Relaxed crystal structures

TiPt3Sb5 (P63/mmc), relaxed in r2SCAN+rVV10:
{"group": "P6_3/mmc", "cell": {"a": 4.264, "c": 25.038}, "sites": [["Ti", "2c", "1/3", "2/3", 0.25], ["Pt", "2d", "1/3", "2/3", 0.75], ["Pt", "4f", "1/3", "2/3", 0.5557], ["Sb", "2a", 0, 0, 0], ["Sb", "4e", 0, 0, 0.184], ["Sb", "4f", "1/3", "2/3", 0.1024]]}

TiPt3Sb5 (P21), relaxed in r2SCAN+rVV10:
{"group": "P2_1", "cell": {"a": 6.404, "b": 6.458, "c": 19.028, "beta": 89.1}, "sites": [["Pt", "2a", 0.7511, -0.0034, 0.0003], ["Pt", "2a", 0.7421, 0.5, 0.1699], ["Pt", "2a", 0.244, -0.0086, 0.1683], ["Pt", "2a", 0.753, 0.0272, 0.3451], ["Pt", "2a", 0.2399, 0.4793, 0.3439], ["Pt", "2a", 0.7193, 0.4776, 0.5106], ["Sb", "2a", 0.6221, 0.6229, 0.0429], ["Sb", "2a", 0.125, 0.871, 0.0417], ["Sb", "2a", 0.1195, 0.3689, 0.128], ["Sb", "2a", 0.6227, 0.1221, 0.1289], ["Sb", "2a", 0.8708, 0.8772, 0.2164], ["Sb", "2a", 0.3636, 0.6132, 0.2152], ["Sb", "2a", 0.3283, 0.0794, 0.3002], ["Sb", "2a", 0.828, 0.4228, 0.3024], ["Sb", "2a", 0.0077, 0.2504, 0.4399], ["Sb", "2a", 0.5374, 0.7218, 0.4122], ["Ti", "2a", 0.0647, 0.807, 0.386], ["Ti", "2a", 0.5067, 0.2516, 0.4223]]}

TiPt3Sb5 (P21), relaxed in r2SCAN+rVV10:
{"group": "P2_1", "cell": {"a": 6.448, "b": 6.446, "c": 19.252, "beta": 89.83}, "sites": [["Sb", "2a", 0.376, 0.375, 0.0416], ["Sb", "2a", 0.1233, 0.8787, 0.0426], ["Pt", "2a", 0.4995, 0.0007, 0.0849], ["Pt", "2a", -0.0013, 0.5012, 0.0823], ["Sb", "2a", 0.8747, 0.1273, 0.1269], ["Sb", "2a", 0.6229, 0.6256, 0.1266], ["Sb", "2a", 0.1251, 0.6132, 0.2077], ["Sb", "2a", 0.3915, 0.1155, 0.2162], ["Pt", "2a", 0.0164, -0.0083, 0.2546], ["Pt", "2a", 0.5017, 0.501, 0.2544], ["Sb", "2a", 0.6555, 0.8633, 0.3041], ["Sb", "2a", 0.8785, 0.3638, 0.2946], ["Sb", "2a", 0.3917, 0.3836, 0.3854], ["Ti", "2a", 0.2262, 0.7736, 0.3445], ["Pt", "2a", 0.4646, -0.0133, 0.4266], ["Pt", "2a", -0.0098, 0.527, 0.4131], ["Sb", "2a", 0.7933, 0.2266, 0.4914], ["Ti", "2a", 0.6567, 0.6602, 0.4601]]}

TiPt3Sb5 (C2/m), relaxed in r2SCAN+rVV10:
{"group": "C2/m", "cell": {"a": 7.247, "b": 20.327, "c": 5.407, "beta": 89.69}, "sites": [["Pt", "2a", 0, 0, 0], ["Pt", "4g", 0, 0.1994, 0], ["Pt", "4g", 0, 0.3975, 0], ["Pt", "2c", 0, 0, 0.5], ["Ti", "4h", 0, 0.3979, 0.5], ["Sb", "4i", 0.326, 0, 0.2333], ["Sb", "8j", 0.322, 0.205, 0.2528], ["Sb", "8j", 0.3347, 0.3963, 0.253]]}

TiPt3Sb5 (P21), relaxed in r2SCAN+rVV10:
{"group": "P2_1", "cell": {"a": 6.416, "b": 6.43, "c": 38.014, "beta": 89.3}, "sites": [["Pt", "2a", 0.75, 0.0001, 0], ["Pt", "2a", 0.7437, 0.5, 0.0855], ["Pt", "2a", 0.244, 0, 0.0856], ["Pt", "2a", 0.7376, 0.0001, 0.1712], ["Pt", "2a", 0.2365, 0.4993, 0.1711], ["Pt", "2a", 0.7304, 0.5032, 0.2559], ["Pt", "2a", 0.2337, 0.9966, 0.2554], ["Pt", "2a", 0.7476, 0.0168, 0.3446], ["Pt", "2a", 0.2301, 0.4851, 0.3439], ["Pt", "2a", 0.7436, 0.5093, 0.4219], ["Pt", "2a", 0.2689, 0.9819, 0.4218], ["Pt", "2a", 0.7441, -0.0013, 0.5], ["Sb", "2a", 0.6243, 0.6243, 0.0215], ["Sb", "2a", 0.1243, 0.8758, 0.0216], ["Sb", "2a", 0.121, 0.3755, 0.0639], ["Sb", "2a", 0.6213, 0.1242, 0.064], ["Sb", "2a", 0.8664, 0.8758, 0.1071], ["Sb", "2a", 0.3661, 0.624, 0.107], ["Sb", "2a", 0.3636, 0.1241, 0.1496], ["Sb", "2a", 0.8624, 0.3757, 0.1495], ["Sb", "2a", 0.6101, 0.6252, 0.1924], ["Sb", "2a", 0.111, 0.8741, 0.1922], ["Sb", "2a", 0.1074, 0.3734, 0.235], ["Sb", "2a", 0.6115, 0.1239, 0.2357], ["Sb", "2a", 0.8614, 0.8794, 0.2795], ["Sb", "2a", 0.3525, 0.6167, 0.2789], ["Sb", "2a", 0.3225, 0.085, 0.3211], ["Sb", "2a", 0.8106, 0.4237, 0.3222], ["Sb", "2a", 0.008, 0.2367, 0.388], ["Sb", "2a", 0.5028, 0.74, 0.3785], ["Sb", "2a", 0.0023, 0.7481, 0.4595], ["Sb", "2a", 0.5004, 0.2458, 0.4603], ["Ti", "2a", 0.0007, 0.7576, 0.3751], ["Ti", "2a", 0.5089, 0.2626, 0.3805], ["Ti", "2a", 0.5035, 0.7478, 0.461], ["Ti", "2a", 1.0007, 0.2502, 0.4634]]}

TiPt3Sb5 (P1), relaxed in r2SCAN+rVV10:
{"group": "P1", "cell": {"a": 6.402, "b": 6.422, "c": 39.026, "alpha": 87.57, "beta": 90.75, "gamma": 90.83}, "sites": [["Pt", "1a", 0.75, 0.5, 0], ["Pt", "1a", 0.2498, 0.0153, 0.0016], ["Pt", "1a", 0.76, 0.984, 0.0833], ["Pt", "1a", 0.2598, 0.4875, 0.0832], ["Pt", "1a", 0.7656, 0.4636, 0.1669], ["Pt", "1a", 0.2659, 0.9633, 0.1669], ["Pt", "1a", 0.7719, 0.9422, 0.2504], ["Pt", "1a", 0.2718, 0.442, 0.2504], ["Pt", "1a", 0.7779, 0.4207, 0.3339], ["Pt", "1a", 0.278, 0.9204, 0.3338], ["Pt", "1a", 0.7838, 0.8997, 0.4176], ["Pt", "1a", 0.2842, 0.3982, 0.4173], ["Pt", "1a", 0.7942, 0.3809, 0.5007], ["Pt", "1a", 0.2873, 0.8733, 0.4998], ["Pt", "1a", 0.905, 0.8771, 0.5872], ["Pt", "1a", 0.3284, 0.346, 0.5867], ["Pt", "1a", 0.848, 0.3678, 0.6594], ["Pt", "1a", 0.3957, 0.8211, 0.6591], ["Pt", "1a", 0.8593, 0.807, 0.7376], ["Pt", "1a", 0.396, 0.343, 0.7377], ["Pt", "1a", 0.9017, 0.2878, 0.8083], ["Pt", "1a", 0.3646, 0.8256, 0.8077], ["Pt", "1a", 0.905, 0.8017, 0.8863], ["Pt", "1a", 0.3706, 0.2627, 0.8877], ["Sb", "1a", 0.1221, 0.395, 0.9806], ["Sb", "1a", 0.6232, 0.1321, 0.9811], ["Sb", "1a", 0.8775, 0.8709, 0.0206], ["Sb", "1a", 0.381, 0.6335, 0.0208], ["Sb", "1a", 0.3841, 0.1178, 0.0632], ["Sb", "1a", 0.8817, 0.367, 0.0625], ["Sb", "1a", 0.6373, 0.603, 0.1045], ["Sb", "1a", 0.1358, 0.8546, 0.1046], ["Sb", "1a", 0.1396, 0.344, 0.1458], ["Sb", "1a", 0.6412, 0.0921, 0.1458], ["Sb", "1a", 0.891, 0.8346, 0.1881], ["Sb", "1a", 0.3921, 0.5833, 0.188], ["Sb", "1a", 0.3949, 0.0726, 0.2294], ["Sb", "1a", 0.8937, 0.3244, 0.2293], ["Sb", "1a", 0.65, 0.56, 0.2716], ["Sb", "1a", 0.1487, 0.8112, 0.2714], ["Sb", "1a", 0.1515, 0.3006, 0.3128], ["Sb", "1a", 0.653, 0.0494, 0.3128], ["Sb", "1a", 0.9027, 0.7922, 0.3551], ["Sb", "1a", 0.4041, 0.5401, 0.3549], ["Sb", "1a", 0.4075, 0.0296, 0.3962], ["Sb", "1a", 0.9056, 0.2816, 0.3963], ["Sb", "1a", 0.6618, 0.5181, 0.4385], ["Sb", "1a", 0.1613, 0.767, 0.4377], ["Sb", "1a", 0.166, 0.2561, 0.48], ["Sb", "1a", 0.6632, 0.0108, 0.4802], ["Sb", "1a", -0.0853, 0.7544, 0.5221], ["Sb", "1a", 0.4212, 0.4923, 0.5226], ["Sb", "1a", 0.3236, 0.9464, 0.5658], ["Sb", "1a", 0.9038, 0.2846, 0.5654], ["Sb", "1a", 0.1209, 0.1015, 0.6366], ["Sb", "1a", 0.6185, 0.605, 0.6165], ["Sb", "1a", 0.1248, 0.5852, 0.6982], ["Sb", "1a", 0.6239, 0.0843, 0.6979], ["Sb", "1a", 0.1294, 0.0679, 0.7668], ["Sb", "1a", 0.6312, 0.5639, 0.7796], ["Sb", "1a", 0.136, 0.5458, 0.8473], ["Sb", "1a", 0.6375, 0.0457, 0.8476], ["Sb", "1a", 0.1423, 0.0083, 0.9302], ["Sb", "1a", 0.652, 0.5317, 0.925], ["Ti", "1a", 0.1193, 0.6032, 0.6214], ["Ti", "1a", 0.6233, 0.1079, 0.6201], ["Ti", "1a", 0.6248, 0.5849, 0.6983], ["Ti", "1a", 0.1304, 0.5658, 0.7726], ["Ti", "1a", 0.6306, 0.0662, 0.7726], ["Ti", "1a", 0.1389, 0.0436, 0.8484], ["Ti", "1a", 0.2157, 0.5819, 0.9172], ["Ti", "1a", 0.5759, -0.0416, 0.9183]]}

TiPt3Sb5 (P21), relaxed in r2SCAN+rVV10:
{"group": "P2_1", "cell": {"a": 6.429, "b": 6.424, "c": 39.489, "beta": 93.61}, "sites": [["Pt", "2a", 0.75, -0.0043, 0], ["Pt", "2a", 0.7812, 0.4955, 0.0826], ["Pt", "2a", 0.2815, -0.0044, 0.0824], ["Pt", "2a", 0.8139, -0.0035, 0.165], ["Pt", "2a", 0.312, 0.4956, 0.1651], ["Pt", "2a", 0.8395, 0.5, 0.2467], ["Pt", "2a", 0.3509, -0.0082, 0.2465], ["Pt", "2a", 0.1847, 0.2519, 0.3557], ["Pt", "2a", 0.7138, 0.7891, 0.3552], ["Pt", "2a", 0.2353, 0.7517, 0.4245], ["Pt", "2a", 0.7073, 0.2919, 0.4243], ["Pt", "2a", 0.2744, 0.2713, 0.4999], ["Sb", "2a", 0.6334, 0.6198, 0.0208], ["Sb", "2a", 0.1335, 0.8717, 0.0207], ["Sb", "2a", 0.1487, 0.3714, 0.0617], ["Sb", "2a", 0.649, 0.1197, 0.0617], ["Sb", "2a", 0.9139, 0.8716, 0.1033], ["Sb", "2a", 0.4134, 0.6196, 0.1033], ["Sb", "2a", 0.4312, 0.1215, 0.144], ["Sb", "2a", 0.9294, 0.3724, 0.1444], ["Sb", "2a", 0.6932, 0.6203, 0.1857], ["Sb", "2a", 0.1988, 0.8729, 0.1852], ["Sb", "2a", 0.2135, 0.3718, 0.2275], ["Sb", "2a", 0.7139, 0.1232, 0.2269], ["Sb", "2a", 0.991, 0.8656, 0.2647], ["Sb", "2a", 0.4733, 0.6174, 0.2713], ["Sb", "2a", 0.8921, 0.4885, 0.3167], ["Sb", "2a", 0.4608, 0.106, 0.313], ["Sb", "2a", 0.9631, 0.0223, 0.3978], ["Sb", "2a", 0.456, 0.5242, 0.3845], ["Sb", "2a", 0.9878, 0.5225, 0.4678], ["Sb", "2a", 0.4866, 0.0218, 0.462], ["Ti", "2a", 0.8902, 0.0617, 0.3218], ["Ti", "2a", 0.9583, 0.5218, 0.3908], ["Ti", "2a", 0.4611, 0.0198, 0.389], ["Ti", "2a", 0.4865, 0.5214, 0.4631]]}

TiPt3Sb5 (P1), relaxed in r2SCAN+rVV10:
{"group": "P1", "cell": {"a": 6.416, "b": 6.442, "c": 38.15, "alpha": 90.07, "beta": 89.26, "gamma": 90.52}, "sites": [["Ti", "1a", 0.75, 0, 0], ["Pt", "1a", 0.2281, 0.4594, -0.005], ["Pt", "1a", 0.6985, 0.4573, 0.0828], ["Pt", "1a", 0.2284, -0.0265, 0.909], ["Pt", "1a", 0.1987, -0.048, 0.0838], ["Pt", "1a", 0.7287, 0.4846, 0.9076], ["Pt", "1a", 0.6906, -0.045, 0.1687], ["Pt", "1a", 0.2356, 0.4778, 0.8233], ["Pt", "1a", 0.1912, 0.452, 0.1676], ["Pt", "1a", 0.7369, -0.0223, 0.8234], ["Pt", "1a", 0.6868, 0.4572, 0.2531], ["Pt", "1a", 0.2442, -0.0199, 0.739], ["Pt", "1a", 0.1807, 0.9491, 0.2522], ["Pt", "1a", 0.7399, 0.4745, 0.7395], ["Pt", "1a", 0.7854, -0.0244, 0.3414], ["Pt", "1a", 0.2233, 0.4887, 0.6505], ["Pt", "1a", 0.205, 0.4438, 0.3408], ["Pt", "1a", 0.7472, 0.9644, 0.6512], ["Pt", "1a", 0.7111, 0.4894, 0.4152], ["Pt", "1a", 0.2287, -0.0142, 0.5742], ["Pt", "1a", 0.2702, 0.9338, 0.4135], ["Pt", "1a", 0.708, 0.4594, 0.5729], ["Pt", "1a", 0.7069, 0.954, 0.4981], ["Pt", "1a", 0.2477, 0.4827, 0.4977], ["Pt", "1a", 0.1064, 1.0823, 0.4759], ["Sb", "1a", 0.6007, 0.5925, 0.0177], ["Sb", "1a", 0.3542, 0.0863, 0.9736], ["Sb", "1a", 0.1112, 0.8218, 0.0185], ["Sb", "1a", 0.8512, 0.3653, 0.9697], ["Sb", "1a", 0.0722, 0.3234, 0.0585], ["Sb", "1a", 0.8511, 0.8585, 0.9318], ["Sb", "1a", 0.5656, 0.0846, 0.0632], ["Sb", "1a", 0.353, 0.5981, 0.9311], ["Sb", "1a", 0.818, 0.8332, 0.1043], ["Sb", "1a", 0.1075, 0.3509, 0.8873], ["Sb", "1a", 0.318, 0.5743, 0.1033], ["Sb", "1a", 0.6084, 0.1014, 0.8876], ["Sb", "1a", 0.3172, 0.0771, 0.1471], ["Sb", "1a", 0.6091, 0.6037, 0.8446], ["Sb", "1a", 0.8168, 0.3299, 0.1462], ["Sb", "1a", 0.1095, 0.8519, 0.8453], ["Sb", "1a", 0.5657, 0.5781, 0.1892], ["Sb", "1a", 0.3628, 0.1025, 0.8025], ["Sb", "1a", 0.0639, 0.8256, 0.1888], ["Sb", "1a", 0.8614, 0.3527, 0.8025], ["Sb", "1a", 0.062, 0.3266, 0.2317], ["Sb", "1a", 0.8664, 0.8517, 0.7599], ["Sb", "1a", 0.5593, 0.0825, 0.2324], ["Sb", "1a", 0.3619, 0.6015, 0.7591], ["Sb", "1a", 0.8056, 0.8353, 0.2748], ["Sb", "1a", 0.1114, 0.3546, 0.7155], ["Sb", "1a", 0.3098, 0.5733, 0.2753], ["Sb", "1a", 0.6232, 0.0942, 0.7161], ["Sb", "1a", 0.2073, 0.0393, 0.3195], ["Sb", "1a", 0.6469, 0.5666, 0.6746], ["Sb", "1a", 0.7863, 0.3756, 0.3191], ["Sb", "1a", 0.1676, 0.8974, 0.6729], ["Sb", "1a", -0.0088, 0.2131, 0.3919], ["Sb", "1a", 0.9658, 0.7108, 0.6074], ["Sb", "1a", 0.4942, 0.7098, 0.37], ["Sb", "1a", 0.4764, 0.2196, 0.6165], ["Sb", "1a", -0.0141, 0.7019, 0.4558], ["Sb", "1a", 0.9721, 0.2256, 0.5358], ["Sb", "1a", 0.4933, 0.2135, 0.4558], ["Sb", "1a", 0.4734, 0.7198, 0.5375], ["Ti", "1a", -0.0069, 0.7101, 0.3764], ["Ti", "1a", 0.9811, 0.227, 0.619], ["Ti", "1a", 0.4976, 0.2157, 0.3749], ["Ti", "1a", 0.4644, 0.7422, 0.6162], ["Ti", "1a", 0.4849, 0.7155, 0.4556], ["Ti", "1a", 0.4712, 0.2183, 0.5335], ["Ti", "1a", -0.0185, 0.7299, 0.5313]]}

TiPt3Sb5 (P21/c), relaxed in r2SCAN+rVV10:
{"group": "P2_1/c", "cell": {"a": 36.664, "b": 6.526, "c": 6.503, "beta": 92.09}, "sites": [["Ti", "4e", 0.059, 0.2091, 0.4047], ["Ti", "4e", 0.0842, 0.7057, 0.915], ["Pt", "4e", 0.034, 0.5442, 0.6033], ["Pt", "4e", 0.1055, 0.0296, 0.12], ["Pt", "4e", 0.1915, 0.5059, 0.1184], ["Pt", "4e", 0.2788, 0.0001, 0.1354], ["Pt", "4e", 0.3674, 0.4996, 0.1546], ["Pt", "4e", 0.4545, 0.5022, 0.6683], ["Sb", "4e", 0.0243, 0.5572, 0.1863], ["Sb", "4e", 0.1207, 0.0722, 0.703], ["Sb", "4e", 0.1691, 0.6195, 0.7422], ["Sb", "4e", 0.2123, 0.129, -0.0035], ["Sb", "4e", 0.2574, 0.6259, 0.0062], ["Sb", "4e", 0.3007, 0.1252, 0.7646], ["Sb", "4e", 0.3451, 0.6265, 0.7758], ["Sb", "4e", 0.3883, 0.1241, 0.0347], ["Sb", "4e", 0.434, 0.6245, 0.0421], ["Sb", "4e", 0.4764, 0.1337, 0.805]]}
